Relaxed crystal structures

HfMo2O6 (P42/mnm), relaxed in r2SCAN:
{"group": "P4_2/mnm", "cell": {"a": 4.729, "c": 9.501}, "sites": [["Hf", "2a", 0, 0, 0], ["Mo", "4e", 0, 0, 0.3317], ["O", "4f", 0.3102, 0.3102, 0], ["O", "8j", 0.2996, 0.2996, 0.3312]]}
